Relaxed structures from a DFT study of gaseous AlF3(PMe3); name: trifluoro(trimethylphosphine)aluminium

They can include metastable forms and fragments. An ion may have rearranged or come apart. Learned potentials proposed many of the starting structures.

The neutral form of AlF3(PMe3) (1 Al, 3 C, 3 F, 9 H and 1 P atoms, singlet), relaxed in ωB97X-D3(BJ):
17
pbc="F F F"
Al 0.092 1.732 1.572
F -1.397 1.603 2.317
F 0.304 3.068 0.594
F 1.41 1.272 2.488
C -1.401 0.111 -1.179
P -0.003 -0.04 -0.039
C -0.164 -1.674 0.725
C 1.475 -0.13 -1.083
H -1.32 1.066 -1.72
H -1.423 -0.72 -1.9
H -2.335 0.123 -0.599
H -1.08 -1.695 1.333
H -0.204 -2.47 -0.033
H 0.695 -1.841 1.392
H 1.594 0.825 -1.616
H 1.403 -0.952 -1.81
H 2.357 -0.279 -0.443

The cation of AlF3(PMe3) (1 Al, 3 C, 3 F, 9 H and 1 P atoms, charge +1, doublet), relaxed in ωB97X-D3(BJ):
17
pbc="F F F"
Al 0.434 2.236 2.206
F -0.522 0.909 2.409
F 1.009 2.303 0.663
F 0.766 3.324 3.359
C -1.373 0.494 -0.731
P 0.082 -0.419 -0.237
C -0.324 -2.07 0.321
C 1.349 -0.398 -1.498
H -1.084 1.517 -1.01
H -1.832 -0.006 -1.601
H -2.091 0.516 0.1
H -1.027 -2.006 1.164
H -0.793 -2.626 -0.508
H 0.588 -2.593 0.641
H 1.626 0.644 -1.714
H 0.958 -0.875 -2.414
H 2.234 -0.95 -1.15

The anion of AlF3(PMe3) (1 Al, 3 C, 3 F, 9 H and 1 P atoms, charge -1, doublet), relaxed in ωB97X-D3(BJ):
17
pbc="F F F"
Al -2.55 -1.929 0.098
F -1.947 -0.802 1.242
F -3.424 -1.06 -1.081
F -1.205 -2.665 -0.656
C 0.994 1.865 0.85
P 1.467 0.644 -0.448
C 1.361 -0.9 0.54
C -0.118 0.557 -1.37
H 0.06 1.564 1.351
H 1.798 1.944 1.599
H 0.856 2.859 0.394
H 2.21 -0.944 1.241
H 1.416 -1.768 -0.133
H 0.41 -0.963 1.09
H -0.115 -0.327 -2.026
H -0.232 1.456 -1.997
H -0.98 0.47 -0.693

The neutral form of AlF2(PMe3) (1 Al, 3 C, 2 F, 9 H and 1 P atoms, doublet), relaxed in ωB97X-D3(BJ):
16
pbc="F F F"
Al -2.105 -1.494 0.092
F -3.134 -0.164 -0.072
F -1.759 -2.263 -1.372
C 1.499 -1.06 0.165
P -0.066 -0.145 0.14
C -0.003 0.869 -1.361
C 0.034 1.032 1.515
H 2.363 -0.382 0.106
H 1.516 -1.753 -0.689
H 1.562 -1.652 1.09
H 0.89 1.511 -1.384
H -0.006 0.202 -2.235
H -0.911 1.488 -1.402
H 0.071 0.482 2.466
H 0.922 1.677 1.43
H -0.874 1.653 1.511

The cation of AlF2(PMe3) (1 Al, 3 C, 2 F, 9 H and 1 P atoms, charge +1, singlet), relaxed in ωB97X-D3(BJ):
16
pbc="F F F"
Al -1.994 -1.279 -0.146
F -3.321 -0.451 0.296
F -1.804 -2.8 -0.683
C 1.434 -1.095 0.068
P -0.009 -0.022 0.005
C 0.145 1.058 -1.432
C -0.045 1.012 1.479
H 2.346 -0.481 0.113
H 1.466 -1.731 -0.829
H 1.387 -1.74 0.958
H 1.064 1.656 -1.334
H 0.203 0.46 -2.353
H -0.72 1.735 -1.49
H -0.088 0.385 2.382
H 0.864 1.63 1.514
H -0.93 1.665 1.454

The anion of AlF2(PMe3) (1 Al, 3 C, 2 F, 9 H and 1 P atoms, charge -1, singlet), relaxed in ωB97X-D3(BJ):
16
pbc="F F F"
Al -2.019 2.963 -2.539
F -2.394 2.17 -1.034
F -0.393 2.384 -2.767
C 1.271 -1.528 1.455
P 0.705 0.151 0.927
C 1.003 0.024 -0.876
C -1.11 -0.108 0.964
H 0.803 -2.327 0.853
H 2.365 -1.602 1.351
H 1.02 -1.69 2.515
H 0.577 -0.905 -1.293
H 0.542 0.882 -1.392
H 2.087 0.042 -1.075
H -1.601 0.734 0.449
H -1.396 -1.044 0.454
H -1.462 -0.145 2.007
